Relaxed structures: Im-3m Na(100) on Pm-3m PrCd(100)

4 cells of Na(100) on 5 of PrCd(100), with [010] along [012]; the film is strained by +2.9% and +2.9% in the plane and −3.1% along its normal. The learned potential PET-MAD placed the film on the substrate, for up to three pairs of terminations. DFT then relaxed up to 6 Å on each side of the interface, with the rest of the substrate held and the rest of the film rigid, and the same atoms of each slab alone.

The interface (Cd15Na24Pr15), relaxed in r2SCAN+rVV10:
54
Lattice="3.8496 7.6992 0 -7.6992 3.8496 0 0 0 34.56" pbc="T T F"
Pr -3.85 3.844 6.601
Pr 0 3.844 6.601
Pr -3.85 7.694 6.601
Pr 0 7.694 6.601
Pr -3.85 11.544 6.601
Cd -1.923 1.922 8.401
Cd -5.773 5.771 8.401
Cd -1.923 5.772 8.401
Cd 1.927 5.772 8.401
Cd -1.923 9.621 8.401
Pr -0.001 0.002 10.462
Pr -3.85 3.852 10.462
Pr -0.001 3.852 10.462
Pr -3.85 7.701 10.462
Pr -0.001 7.701 10.462
Cd -1.885 1.936 12.323
Cd -1.917 5.734 12.323
Cd -5.785 5.818 12.323
Cd 1.882 5.767 12.324
Cd -1.926 9.626 12.297
Pr -3.818 3.801 14.225
Pr -7.651 3.886 14.223
Pr -0.053 7.668 14.223
Pr -3.885 7.75 14.223
Pr -0.004 3.853 14.497
Cd -1.929 9.624 16.131
Cd -1.914 1.68 16.218
Cd -5.531 5.791 16.217
Cd -2.178 5.764 16.222
Cd 1.909 6.025 16.213
Na -3.654 3.445 17.93
Na -7.299 4.054 17.927
Na -0.405 7.494 17.932
Na -4.063 8.111 17.93
Na -0.006 3.852 18.331
Na -3.803 5.786 20.015
Na 1.925 7.727 20.03
Na -1.923 9.63 20.319
Na -2.659 2.954 21.885
Na -6.769 5.062 21.857
Na -0.896 6.527 21.889
Na -5.035 8.621 21.868
Na 0.011 3.864 24.188
Na -3.839 5.789 24.188
Na 1.935 7.714 24.188
Na -1.914 9.639 24.188
Na -2.889 2.887 26.203
Na -6.738 4.812 26.203
Na -0.964 6.737 26.203
Na -4.813 8.661 26.203
Na -0.001 3.853 28.226
Na -3.851 5.778 28.226
Na 1.923 7.703 28.226
Na -1.926 9.628 28.226

The strained slab of Im-3m Na(100) alone (Na24), relaxed in r2SCAN+rVV10:
24
Lattice="3.8496 7.6992 0 -7.6992 3.8496 0 0 0 24" pbc="T T F"
Na -2.882 2.906 6.625
Na -6.735 4.831 6.626
Na -0.962 6.753 6.626
Na -4.813 8.68 6.626
Na 0.002 3.868 8.718
Na -3.85 5.792 8.714
Na 1.924 7.719 8.714
Na -1.923 9.643 8.711
Na -2.889 2.905 10.836
Na -6.736 4.826 10.838
Na -0.964 6.754 10.837
Na -4.809 8.679 10.835
Na 0.001 3.864 13.008
Na -3.849 5.789 13.008
Na 1.926 7.714 13.008
Na -1.924 9.639 13.008
Na -2.898 2.887 15.023
Na -6.748 4.812 15.023
Na -0.973 6.737 15.023
Na -4.823 8.661 15.023
Na -0.011 3.854 17.046
Na -3.86 5.778 17.046
Na 1.914 7.703 17.046
Na -1.936 9.628 17.046

The interface (Cd15Na24Pr15), relaxed in r2SCAN+rVV10:
54
Lattice="3.8496 7.6992 0 -7.6992 3.8496 0 0 0 35.84" pbc="T T F"
Cd -1.919 1.916 6.727
Cd -5.769 5.766 6.727
Cd -1.919 5.766 6.727
Cd 1.93 5.766 6.727
Cd -1.919 9.615 6.727
Pr -3.847 3.841 8.603
Pr 0.003 3.841 8.603
Pr -3.847 7.691 8.603
Pr 0.003 7.691 8.603
Pr -3.847 11.541 8.603
Cd -1.919 1.925 10.604
Cd -5.768 5.774 10.604
Cd -1.919 5.774 10.604
Cd 1.931 5.774 10.604
Cd -1.919 9.624 10.604
Pr -3.841 7.701 12.45
Pr -3.856 3.843 12.488
Pr -7.685 3.858 12.492
Pr 0.005 3.862 12.495
Pr 0.005 7.683 12.497
Cd -1.928 1.932 14.368
Cd -5.745 5.811 14.383
Cd -1.975 5.779 14.393
Cd 1.981 5.765 14.386
Cd -1.933 9.588 14.392
Pr -3.886 3.801 16.224
Pr -7.655 3.905 16.196
Pr -0.037 3.89 16.193
Pr -3.85 7.698 16.214
Pr 0.051 7.659 16.195
Na -2.224 5.567 18.969
Na 2.293 6.016 18.976
Na -6.024 6.151 18.995
Na -1.725 9.254 18.963
Na -1.935 1.931 19.668
Na -5.522 3.849 21.244
Na 0.076 5.611 21.308
Na -3.795 7.646 21.423
Na 2.976 6.905 23.035
Na 0.886 2.737 23.149
Na -0.664 8.635 23.067
Na -2.72 4.586 23.182
Na -1.81 1.855 25.365
Na -5.659 3.78 25.365
Na 0.115 5.705 25.365
Na -3.735 7.63 25.365
Na 1.065 2.803 27.38
Na -2.784 4.728 27.38
Na 2.99 6.652 27.38
Na -0.859 8.577 27.38
Na -1.822 1.844 29.403
Na -5.671 3.769 29.403
Na 0.103 5.694 29.403
Na -3.746 7.619 29.403
